Relaxed surfaces of NaAl7Ge (P4/nmm)

Miller indices refer to the conventional cell with roughly a = 4.0 Å, c = 19.6 Å. A slab's termination, or an adsorbate's site, needn't be the most stable one. Unless it was free, the lattice is the bulk crystal's, which may come from another functional.

A (001) slab (14 Al, 2 Ge and 2 Na atoms), relaxed in r2SCAN+rVV10:
18
Lattice="4.0243 0 0 0 4.0243 0 0 0 32.1702" pbc="T T F"
Na 3.018 3.018 7.371
Ge 1.006 1.006 8.401
Al 3.018 1.006 10.088
Al 1.006 3.018 10.088
Al 3.018 3.018 12.045
Al 1.006 1.006 12.172
Al 3.018 1.006 14.111
Al 1.006 3.018 14.111
Al 1.006 1.006 16.096
Al 3.018 3.018 16.074
Al 3.018 1.006 18.059
Al 1.006 3.018 18.059
Al 3.018 3.018 19.999
Al 1.006 1.006 20.126
Al 3.018 1.006 22.082
Al 1.006 3.018 22.082
Ge 3.018 3.018 23.769
Na 1.006 1.006 24.799

A (113) slab (56 Al, 8 Ge and 8 Na atoms), relaxed in r2SCAN+rVV10 with the first 29 atoms held:
72
Lattice="5.6912 0 0 2.8456 21.208 0 0 0 26.2961" pbc="T T F"
Al 5.691 0.684 11.115
Al 4.268 11.189 11.071
Al 7.114 11.189 11.071
Al 2.846 0.788 11.161
Na 2.846 8.112 11.273
Al 4.268 19.567 11.647
Al 7.114 19.567 11.647
Ge 5.691 9.084 11.7
Al 2.846 17.21 12.165
Al 5.691 17.188 12.155
Ge 5.691 4.106 12.62
Al 4.268 14.831 12.673
Al 7.114 14.831 12.673
Na 2.846 5.078 13.047
Al 1.423 2.001 13.249
Al 4.268 2.001 13.249
Al 2.846 12.402 13.159
Al 5.691 12.506 13.205
Al 1.423 10.043 13.676
Al 4.268 10.043 13.676
Al 5.691 20.746 13.72
Al 2.846 20.851 13.766
Na 5.691 6.967 13.878
Ge 2.846 7.939 14.305
Al 4.268 18.421 14.252
Al 7.114 18.421 14.252
Al 2.846 16.043 14.76
Al 5.691 16.065 14.77
Ge 2.846 2.96 15.225
Na 2.844 6.447 6.426
Ge 5.69 5.887 7.068
Al 1.431 4.117 8.055
Al 4.257 4.117 8.055
Al 2.844 1.754 8.529
Na 5.691 9.976 8.465
Al 5.691 1.818 8.648
Ge 2.846 11.42 9.005
Al 4.272 20.632 9.04
Al 7.109 20.632 9.042
Al 2.845 18.327 9.52
Al 5.691 18.292 9.554
Ge 2.845 5.211 9.975
Al 4.258 15.962 10.042
Al 7.124 15.962 10.043
Na 5.69 6.298 10.163
Al 2.846 13.629 10.407
Al 5.691 13.61 10.641
Al 1.428 3.145 10.688
Al 4.262 3.146 10.688
Al 4.291 13.725 15.261
Al 7.091 13.724 15.262
Al 5.691 11.267 15.739
Al 2.846 11.422 15.73
Al 1.394 0.812 15.829
Al 4.298 0.812 15.83
Na 5.691 3.854 15.858
Al 1.398 8.911 16.242
Al 4.293 8.911 16.242
Al 2.846 19.665 16.376
Al 5.691 19.719 16.353
Na 2.846 5.806 16.753
Al 4.268 17.352 16.881
Al 7.114 17.352 16.883
Ge 5.691 6.837 17.07
Al 2.846 14.993 17.371
Al 5.691 15.015 17.389
Al 4.272 12.692 17.855
Al 7.11 12.693 17.857
Al 2.845 10.333 18.192
Al 5.69 10.384 18.381
Al 1.442 8.114 18.9
Al 4.247 8.113 18.899

A (111) slab (56 Al, 8 Ge and 8 Na atoms), relaxed in r2SCAN+rVV10:
72
Lattice="5.6912 0 0 2.8456 19.6215 0 0 0 25.7827" pbc="T T F"
Na 5.692 12.506 6.372
Ge 2.846 12.605 7.281
Al 1.42 1.411 7.583
Al 4.271 1.41 7.583
Al 1.407 5.365 8.128
Al 4.283 5.365 8.128
Al 2.846 15.068 8.137
Al 5.691 15.196 8.232
Al 5.691 18.91 8.649
Al 2.846 18.939 8.658
Al 2.845 3.236 9.082
Al 5.691 3.272 9.248
Al 4.318 12.934 9.3
Al 7.065 12.934 9.3
Ge 2.845 6.981 9.651
Na 5.691 7.98 9.719
Na 2.846 10.076 9.728
Al 4.252 16.843 9.773
Al 7.131 16.843 9.773
Al 1.441 1.096 10.332
Al 4.25 1.095 10.332
Ge 5.692 11.022 10.372
Al 1.452 5.094 10.893
Al 4.238 5.095 10.894
Al 2.846 14.623 10.972
Al 5.691 14.752 10.988
Al 2.846 18.599 11.484
Al 5.691 18.616 11.468
Al 5.691 2.818 11.998
Al 2.846 2.95 11.964
Al 4.281 12.477 12.065
Al 7.103 12.477 12.065
Ge 5.691 6.515 12.552
Al 4.272 16.451 12.612
Al 7.111 16.451 12.612
Na 2.845 7.6 12.674
Na 5.692 9.545 13.109
Al 1.426 0.694 13.171
Al 4.265 0.694 13.171
Ge 2.846 10.63 13.231
Al 1.434 4.668 13.718
Al 4.256 4.668 13.718
Al 5.691 14.195 13.818
Al 2.846 14.328 13.785
Al 2.845 18.168 14.298
Al 5.691 18.15 14.315
Al 2.845 2.393 14.795
Al 5.691 2.522 14.81
Al 4.299 12.051 14.889
Al 7.084 12.051 14.89
Ge 2.845 6.123 15.411
Al 4.287 16.05 15.451
Al 7.096 16.05 15.451
Al 1.406 0.303 16.01
Al 4.285 0.303 16.01
Na 5.691 7.07 16.055
Na 2.846 9.165 16.064
Ge 5.692 10.165 16.131
Al 1.472 4.211 16.482
Al 4.219 4.212 16.482
Al 2.846 13.873 16.535
Al 5.692 13.909 16.701
Al 2.845 17.828 17.125
Al 5.691 17.857 17.133
Al 2.845 1.95 17.551
Al 5.691 2.077 17.646
Al 4.254 11.78 17.654
Al 7.129 11.78 17.654
Al 4.266 15.735 18.2
Al 7.117 15.735 18.199
Ge 5.691 4.541 18.502
Na 2.845 4.639 19.411

A (101) slab (42 Al, 6 Ge and 6 Na atoms), relaxed in r2SCAN+rVV10:
54
Lattice="4.0243 0 0 0 19.8267 0 0 0 27.0826" pbc="T T F"
Al 3.018 13.099 7.52
Al 1.006 14.875 7.893
Al 3.018 16.847 8.227
Na 3.018 7.861 8.335
Al 1.006 18.776 8.641
Ge 3.018 10.894 8.873
Al 3.018 0.872 9.02
Al 1.006 2.775 9.387
Al 1.006 12.478 9.405
Al 3.018 4.739 9.737
Al 3.018 14.544 9.883
Ge 1.006 6.31 9.956
Al 1.006 16.433 10.226
Al 3.018 18.371 10.619
Na 1.006 9.451 10.728
Al 1.006 0.486 10.993
Al 3.018 12.062 11.309
Al 3.018 2.497 11.375
Al 1.006 4.447 11.767
Al 1.006 13.982 11.764
Al 3.018 16.02 12.185
Na 3.018 7.051 12.252
Al 1.006 17.962 12.564
Al 3.018 0.12 12.951
Ge 3.018 10.073 12.984
Al 1.006 2.025 13.337
Al 1.006 11.699 13.344
Al 3.018 4.043 13.739
Al 3.018 13.718 13.746
Ge 1.006 5.67 14.099
Al 1.006 15.623 14.131
Al 3.018 17.607 14.519
Na 1.006 8.692 14.831
Al 1.006 19.55 14.898
Al 3.018 1.761 15.319
Al 3.018 11.295 15.316
Al 1.006 13.245 15.708
Al 1.006 3.681 15.774
Al 3.018 15.257 16.09
Na 3.018 6.291 16.354
Al 1.006 17.198 16.463
Al 3.018 19.136 16.857
Ge 3.018 9.433 17.126
Al 1.006 1.199 17.2
Al 1.006 11.004 17.346
Al 3.018 3.265 17.677
Al 3.018 12.967 17.696
Al 1.006 14.87 18.063
Ge 1.006 4.849 18.209
Al 3.018 16.794 18.441
Na 1.006 7.882 18.748
Al 1.006 18.722 18.856
Al 3.018 0.868 19.189
Al 1.006 2.644 19.563

A (212) slab (84 Al, 12 Ge and 12 Na atoms), relaxed in r2SCAN+rVV10:
108
Lattice="8.9986 0 0 1.7997 19.7449 0 0 0 25.2675" pbc="T T F"
Al 8.543 2.948 7.445
Na 9.513 12.225 7.395
Al 2.284 7 7.618
Al 4.04 1.038 7.855
Al 6.8 5.031 7.895
Ge 9.59 8.846 7.884
Ge 3.146 14.057 7.878
Al 3.193 16.652 7.865
Al 7.593 14.981 8.051
Al 10.426 18.736 8.229
Al 2.205 3.025 8.263
Al 4.933 7 8.294
Al 6.721 1.151 8.533
Na 3.209 9.997 8.486
Al 0.48 5.216 8.698
Al 5.825 16.857 8.715
Al 4.939 3.308 9.046
Al 7.718 7.415 8.963
Na 5.711 12.49 8.974
Al 10.115 15.006 9.014
Al 4.085 19.018 8.995
Al 8.53 17.143 9.429
Al 0.433 1.28 9.536
Al 3.134 5.349 9.611
Ge 5.816 9.132 9.588
Al 6.73 19.173 9.936
Al 7.631 3.429 10.021
Al 4.04 15.126 10.007
Al 1.356 7.605 10.085
Ge 8.401 13.416 10.14
Na 8.512 10.399 10.349
Al 3.139 1.534 10.456
Al 5.862 5.526 10.496
Al 2.187 17.191 10.463
Al 6.723 15.237 10.791
Al 9.41 19.335 10.81
Al 1.307 3.644 10.902
Al 4.045 7.721 10.928
Na 2.199 12.644 11.067
Al 5.854 1.696 11.279
Al 8.549 5.829 11.289
Al 4.914 17.482 11.282
Ge 2.264 9.569 11.547
Al 9.394 15.371 11.641
Al 3.162 19.502 11.729
Al 4.077 3.78 11.779
Al 6.762 7.899 11.753
Ge 4.925 13.789 12.005
Al 8.555 1.869 12.176
Al 2.28 5.864 12.238
Na 4.987 10.746 12.18
Al 7.645 17.482 12.157
Al 3.129 15.617 12.585
Al 5.862 19.699 12.613
Al 6.736 3.983 12.655
Al 9.469 8.065 12.682
Al 10.318 17.818 13.029
Al 2.243 2.068 13.092
Al 4.953 6.2 13.11
Na 7.611 12.935 13.087
Ge 7.673 9.893 13.262
Al 6.721 0.157 13.489
Al 0.437 4.18 13.538
Al 5.836 15.783 13.514
Al 3.204 8.311 13.626
Ge 1.335 14.113 13.721
Al 4.945 2.241 13.988
Al 7.684 6.2 13.986
Al 4.049 17.853 13.978
Na 1.4 11.037 14.2
Al 8.553 15.96 14.34
Al 0.493 0.293 14.365
Al 3.188 4.347 14.458
Al 5.875 8.444 14.477
Al 7.659 2.402 14.811
Al 1.413 6.491 14.805
Al 6.736 18.156 14.771
Na 4.086 13.283 14.918
Ge 4.197 10.266 15.128
Al 3.167 0.508 15.246
Al 2.243 16.076 15.182
Al 5.868 4.509 15.331
Al 8.558 8.556 15.26
Al 1.366 2.657 15.732
Ge 6.782 14.55 15.679
Al 9.464 18.333 15.656
Al 4.068 6.539 15.839
Al 5.859 0.629 16.221
Al 8.513 4.664 16.272
Al 2.483 8.676 16.254
Na 6.887 11.192 16.294
Al 4.88 16.266 16.304
Al 6.773 6.824 16.552
Al 3.119 18.466 16.57
Al 4.077 2.786 16.734
Na 9.389 13.685 16.781
Al 8.593 0.912 17.005
Al 2.172 4.946 17.039
Al 7.665 16.682 16.974
Al 5.005 8.701 17.216
Al 6.758 2.899 17.413
Al 9.405 7.03 17.402
Ge 9.452 9.625 17.389
Ge 3.008 14.836 17.383
Al 5.798 18.651 17.373
Al 10.314 16.682 17.649
Al 2.256 0.989 17.822
Na 3.085 11.457 17.872

A (213) slab (84 Al, 12 Ge and 12 Na atoms), relaxed in r2SCAN+rVV10:
108
Lattice="8.9986 0 0 -1.7997 20.1508 0 0 0 25.0396" pbc="T T F"
Ge 4.293 7.53 7.326
Al -1.397 19.196 7.477
Al 1.377 5.041 7.616
Na 6.592 9.414 7.602
Al 7.658 1.073 7.818
Al 4.898 15.255 7.785
Al -0.358 7.03 7.854
Al 3.148 17.308 8.036
Al 5.901 3.164 8.143
Na 0.462 12.462 8.149
Al 4.073 5.172 8.268
Al 1.266 19.344 8.255
Al 7.515 15.362 8.548
Al 1.345 1.353 8.623
Al 2.198 7.482 8.724
Ge 3.109 13.757 8.812
Al 8.59 3.432 8.9
Ge 0.397 9.34 8.911
Al 5.79 17.534 8.915
Al 6.843 5.587 9.234
Al 1.229 15.49 9.245
Al 3.993 19.638 9.166
Al 3.995 1.556 9.392
Na 3.181 10.557 9.429
Al -0.486 17.682 9.615
Al 5.002 7.651 9.733
Al 2.283 3.681 9.795
Na 5.741 12.88 10.039
Al 6.756 19.843 10.084
Al 0.497 5.777 10.184
Al 3.958 15.723 10.32
Al 6.736 1.819 10.406
Al 7.715 8.008 10.451
Ge -0.556 14.045 10.649
Al 2.157 17.83 10.579
Al 4.948 3.967 10.683
Ge 5.861 9.851 10.836
Al 0.405 20.061 10.881
Al 3.121 6.123 11.047
Al 6.693 15.946 11.121
Al 0.444 2.04 11.226
Al 1.338 8.284 11.253
Na -0.449 11.102 11.39
Al 4.944 18.214 11.442
Al 7.675 4.182 11.531
Al 4.918 0.16 11.738
Na 2.228 13.34 11.751
Al 5.927 6.272 11.915
Al 0.404 16.14 11.939
Al 3.149 2.306 12.07
Al 4.077 8.494 12.205
Al -1.358 18.291 12.295
Al 1.338 4.436 12.39
Ge 2.271 10.351 12.535
Ge 4.928 14.622 12.504
Al 7.661 0.386 12.65
Al -0.442 6.682 12.744
Al 3.122 16.479 12.835
Al 5.849 2.516 12.97
Al 6.795 8.833 13.101
Al 1.272 18.701 13.125
Al 4.081 4.662 13.301
Na 4.97 11.633 13.288
Al 1.324 0.64 13.509
Al 2.255 6.759 13.598
Na 7.648 13.871 13.65
Al 8.555 2.782 13.814
Al 5.861 16.689 13.786
Al 0.506 9.027 13.919
Al 4.078 18.85 13.992
Al 6.794 4.912 14.159
Ge 1.338 15.122 14.203
Al 4.051 0.856 14.357
Ge 7.755 10.928 14.39
Al 5.041 7.143 14.461
Al 2.263 3.003 14.634
Al -0.516 16.965 14.589
Al 3.241 9.25 14.72
Al 6.701 19.196 14.856
Al 0.443 5.13 14.955
Na 1.458 12.093 15.001
Al 6.715 1.141 15.245
Al 2.197 17.322 15.306
Al 7.685 7.291 15.424
Al 5.003 3.266 15.648
Na 4.018 14.416 15.611
Al 5.97 9.482 15.795
Al 0.355 19.385 15.805
Al 3.205 5.335 15.873
Al 0.408 1.39 16.139
Al 1.409 7.439 16.124
Ge 6.801 15.633 16.129
Ge 4.09 11.216 16.227
Al 5.001 17.491 16.316
Al 7.653 3.469 16.417
Al -0.316 9.611 16.492
Al 5.933 5.629 16.784
Al 3.126 19.801 16.772
Al 3.097 1.659 16.897
Na 6.737 12.511 16.891
Al 4.051 7.665 17.004
Al 1.341 3.749 17.222
Al -1.442 17.943 17.186
Al 2.3 9.718 17.255
Na 0.607 15.559 17.438
Al 5.822 19.932 17.424
Al -0.402 5.777 17.563
Ge 2.906 17.442 17.714

A (113) slab (56 Al, 8 Ge and 8 Na atoms), relaxed in r2SCAN+rVV10 with the first 31 atoms held:
72
Lattice="5.6912 0 0 2.8456 21.208 0 0 0 24.7847" pbc="T T F"
Ge 2.846 2.96 10.479
Al 4.268 13.686 10.533
Al 7.114 13.686 10.533
Na 5.691 3.932 10.907
Al 5.691 11.257 11.019
Al 1.423 0.856 11.108
Al 4.268 0.856 11.108
Al 2.846 11.361 11.065
Al 1.423 8.898 11.536
Al 4.268 8.898 11.536
Al 2.846 19.601 11.58
Al 5.691 19.705 11.625
Na 2.846 5.822 11.738
Al 4.268 17.276 12.111
Al 7.114 17.276 12.111
Ge 5.691 6.793 12.165
Al 2.846 14.919 12.629
Al 5.691 14.897 12.62
Ge 5.691 1.815 13.084
Al 4.268 12.541 13.138
Al 7.114 12.541 13.138
Na 2.846 2.787 13.512
Al 2.846 10.111 13.624
Al 5.691 10.215 13.67
Al 4.268 20.919 13.713
Al 7.114 20.919 13.713
Al 1.423 7.752 14.141
Al 4.268 7.752 14.141
Al 5.691 18.456 14.184
Al 2.846 18.56 14.23
Na 5.691 4.676 14.342
Al 5.691 16.979 7.435
Al 2.846 17 7.458
Ge 5.691 3.758 7.689
Na 2.846 4.808 7.787
Al 4.259 14.675 7.902
Al 7.123 14.675 7.901
Al 2.846 12.372 8.409
Al 5.691 12.39 8.405
Al 1.444 1.932 8.532
Al 4.247 1.932 8.533
Na 5.691 6.91 8.911
Al 1.396 10.103 8.973
Al 4.295 10.103 8.972
Al 5.691 20.747 8.971
Al 2.846 20.799 9.069
Ge 2.846 7.987 9.395
Al 4.28 18.412 9.421
Al 7.102 18.411 9.422
Al 2.846 16.031 10.032
Al 5.691 16.037 10.014
Al 4.271 16.14 14.72
Al 7.111 16.14 14.72
Ge 2.846 5.673 14.771
Al 2.845 13.76 15.308
Al 5.691 13.753 15.32
Ge 2.845 0.66 15.824
Al 4.264 11.426 15.751
Al 7.118 11.426 15.752
Al 5.691 9.041 16.184
Al 2.845 9.093 16.267
Al 4.231 19.776 16.295
Al 7.151 19.776 16.295
Na 5.691 1.72 16.355
Al 1.444 6.703 16.732
Al 4.246 6.703 16.733
Al 2.845 17.481 16.846
Al 5.691 17.524 16.826
Al 4.285 15.176 17.299
Al 7.096 15.176 17.299
Na 2.845 3.821 17.448
Ge 5.691 4.862 17.541

A (113) slab (56 Al, 8 Ge and 8 Na atoms), relaxed in r2SCAN+rVV10:
72
Lattice="5.6912 0 0 2.8456 21.208 0 0 0 25.2298" pbc="T T F"
Al 2.846 19.405 7.585
Na 2.847 7.018 7.706
Ge 5.692 6.052 7.782
Al 4.287 17.173 7.937
Al 7.096 17.173 7.938
Al 2.846 14.83 8.334
Al 5.691 14.836 8.36
Al 1.429 4.242 8.697
Al 4.265 4.242 8.697
Na 5.691 9.234 8.734
Al 4.3 12.531 8.831
Al 7.081 12.532 8.831
Al 2.846 1.892 9.159
Al 5.692 1.945 9.248
Ge 2.845 10.4 9.176
Al 4.295 20.729 9.484
Al 7.088 20.729 9.485
Al 5.692 18.395 10.029
Al 2.846 18.364 10.101
Al 4.271 16.014 10.525
Al 7.111 16.013 10.526
Ge 2.847 5.234 10.664
Na 5.692 6.215 10.905
Al 2.846 13.689 10.949
Al 5.691 13.597 10.995
Al 1.413 3.182 11.342
Al 4.281 3.181 11.342
Al 4.254 11.22 11.337
Al 7.127 11.219 11.338
Na 2.845 8.157 11.451
Al 5.692 0.696 11.667
Al 2.846 0.822 11.772
Ge 5.69 9.099 11.897
Al 4.286 19.583 12.142
Al 7.097 19.583 12.142
Al 2.846 17.211 12.625
Al 5.691 17.188 12.605
Al 4.251 14.815 13.088
Al 7.131 14.815 13.087
Ge 5.693 4.091 13.333
Al 2.845 12.368 13.458
Al 5.69 12.494 13.562
Na 2.846 5.033 13.779
Al 1.438 1.971 13.893
Al 4.255 1.971 13.892
Al 1.411 10.009 13.888
Al 4.279 10.008 13.888
Al 2.846 20.801 14.235
Na 5.69 6.975 14.325
Al 5.691 20.709 14.281
Ge 2.844 7.956 14.566
Al 4.266 18.384 14.705
Al 7.117 18.385 14.704
Al 5.691 16.034 15.128
Al 2.845 16.003 15.201
Al 4.241 13.669 15.745
Al 7.14 13.669 15.745
Al 5.69 11.245 15.982
Ge 2.846 2.79 16.054
Al 2.845 11.298 16.071
Al 1.391 0.659 16.399
Al 4.301 0.658 16.399
Na 5.692 3.956 16.496
Al 1.427 8.948 16.533
Al 4.263 8.948 16.533
Al 2.846 19.562 16.869
Al 5.691 19.568 16.896
Al 4.25 17.225 17.292
Al 7.132 17.225 17.292
Ge 5.69 7.138 17.448
Na 2.845 6.172 17.524
Al 5.691 14.993 17.645

A (112) slab (56 Al, 8 Ge and 8 Na atoms), relaxed in r2SCAN+rVV10:
72
Lattice="5.6912 0 0 0 20.231 0 0 0 25.2563" pbc="T T F"
Al 0 14.357 7.508
Al 2.846 14.38 7.468
Al 1.43 0.212 7.791
Al 4.261 0.212 7.791
Na 0 6.836 7.758
Ge 2.846 5.82 7.853
Al 1.46 12.143 8.229
Al 4.232 12.143 8.229
Na 2.846 9.004 8.515
Al 0 18.179 8.492
Al 2.846 18.201 8.556
Ge 0 10.112 8.856
Al 1.397 4.143 8.969
Al 4.294 4.143 8.969
Al 1.418 15.963 9.294
Al 4.274 15.963 9.294
Al 0 1.814 9.543
Al 2.846 1.853 9.676
Al 2.846 13.61 10.185
Al 0 13.681 10.177
Al 1.402 19.736 10.45
Al 4.289 19.736 10.45
Ge 0 5.347 10.825
Al 1.393 11.316 10.884
Al 4.298 11.316 10.884
Na 2.846 6.342 10.958
Al 0 17.462 11.25
Al 2.846 17.454 11.265
Na 0 8.305 11.374
Al 1.422 3.334 11.656
Al 4.269 3.334 11.656
Ge 2.846 9.328 11.728
Al 1.413 15.159 12.049
Al 4.278 15.159 12.049
Al 2.846 0.945 12.331
Al 0 1.069 12.361
Al 0 12.758 12.895
Al 2.846 12.882 12.925
Al 1.413 18.899 13.207
Al 4.278 18.899 13.207
Ge 2.846 4.499 13.528
Al 1.422 10.494 13.6
Al 4.269 10.494 13.6
Na 0 5.522 13.882
Al 0 16.596 14.006
Al 2.846 16.604 13.992
Na 2.846 7.485 14.298
Al 1.393 2.511 14.373
Al 4.298 2.511 14.373
Ge 0 8.48 14.431
Al 1.402 14.322 14.806
Al 4.289 14.322 14.806
Al 0 0.146 15.079
Al 2.846 0.217 15.072
Al 2.846 11.974 15.58
Al 0 12.013 15.714
Al 1.418 18.095 15.962
Al 4.274 18.095 15.962
Al 1.397 9.684 16.288
Al 4.294 9.684 16.288
Ge 0 3.715 16.4
Na 2.846 4.824 16.741
Al 2.846 15.858 16.701
Al 0 15.879 16.764
Al 1.46 1.684 17.027
Al 4.232 1.684 17.027
Ge 2.846 8.007 17.403
Na 0 6.991 17.498
Al 1.43 13.615 17.465
Al 4.261 13.615 17.465
Al 0 19.701 17.748
Al 2.846 19.678 17.788

A (213) slab (84 Al, 12 Ge and 12 Na atoms), relaxed in r2SCAN+rVV10:
108
Lattice="8.9986 0 0 -1.7997 20.1508 0 0 0 25.0396" pbc="T T F"
Na 4.034 12.039 7.255
Al 4.96 18.925 7.535
Al 7.605 4.932 7.591
Al 2.209 15.045 7.665
Al 4.952 0.832 7.815
Al 5.827 6.913 7.923
Ge 6.597 13.425 7.993
Al 3.166 2.937 8.14
Ge 4.143 8.799 8.114
Al 0.407 16.955 8.131
Al 1.247 5.091 8.428
Al -1.429 18.995 8.351
Al 4.808 15.056 8.536
Na 6.721 10.213 8.61
Al 7.595 1.07 8.711
Al -0.516 7.214 8.775
Al 3.166 17.31 8.784
Al 5.831 3.217 8.891
Na 0.322 12.512 8.868
Al 1.305 19.367 9.128
Al 4.02 5.299 9.234
Al 2.266 7.526 9.316
Al 1.305 1.284 9.356
Al 7.581 15.22 9.411
Al 8.518 3.423 9.772
Ge 0.417 9.38 9.768
Ge 2.983 13.636 9.806
Al 5.804 17.326 9.786
Al 4.036 19.55 10.104
Al 6.721 5.624 10.197
Al 1.287 15.507 10.327
Al 4.047 1.538 10.401
Al 4.966 7.841 10.405
Na 3.14 10.626 10.43
Al 2.197 3.673 10.695
Al -0.505 17.699 10.668
Na 5.786 12.882 10.917
Al 0.423 5.82 11.034
Al 6.726 19.802 10.951
Al 6.718 1.795 11.248
Al 3.983 15.686 11.151
Al 7.655 8.052 11.283
Al 4.945 3.927 11.513
Al 2.25 17.815 11.468
Al 3.152 6.163 11.749
Ge 5.877 9.921 11.704
Ge -0.469 14.151 11.65
Al 0.458 20.052 11.748
Al 1.363 8.275 12.022
Al 0.457 2.019 12.058
Al 6.724 15.966 12.054
Na -0.415 11.145 12.237
Al 4.951 18.168 12.3
Al 7.657 4.192 12.38
Al 4.941 0.148 12.659
Al 5.847 6.323 12.739
Na 2.215 13.345 12.803
Al 3.142 2.321 12.982
Al 4.074 8.525 12.985
Al 0.437 16.215 13.018
Al 1.341 4.439 13.292
Ge 4.921 14.57 13.336
Al -1.353 18.328 13.29
Ge 2.269 10.339 13.389
Al 7.653 0.413 13.526
Al -0.451 6.676 13.572
Al 5.88 2.545 13.792
Al 3.143 16.439 13.756
Al 6.815 8.804 13.889
Al 1.377 18.671 14.006
Al 4.072 4.689 14.089
Na 5.013 11.608 14.123
Al 1.403 0.667 14.345
Al 2.305 6.791 14.371
Al 8.551 2.802 14.638
Na 7.658 13.865 14.61
Al 5.833 16.649 14.634
Al 0.512 8.984 14.712
Al 4.077 18.867 14.843
Al 6.762 4.941 14.936
Ge 7.815 10.855 15.234
Al 4.08 0.916 15.267
Al 4.994 7.165 15.253
Ge 1.382 15.11 15.271
Al 3.217 9.271 15.629
Al 2.295 3.056 15.683
Al -0.467 16.964 15.724
Al 6.778 19.192 15.805
Al 0.495 5.123 15.912
Al 6.767 1.123 16.148
Na 1.478 11.978 16.172
Al 5.003 3.27 16.328
Al 7.632 7.18 16.256
Al 2.316 17.277 16.265
Na 4.078 14.277 16.429
Al 5.99 9.435 16.504
Al 0.553 19.4 16.612
Al 3.229 5.495 16.688
Al 0.433 1.403 16.9
Al 1.393 7.536 16.908
Ge 6.656 15.692 16.925
Ge 4.201 11.066 17.046
Al 4.971 17.578 17.117
Al 7.646 3.508 17.225
Al -0.409 9.446 17.375
Al 3.193 19.558 17.449
Al 5.838 5.565 17.505
Na 6.764 12.452 17.784
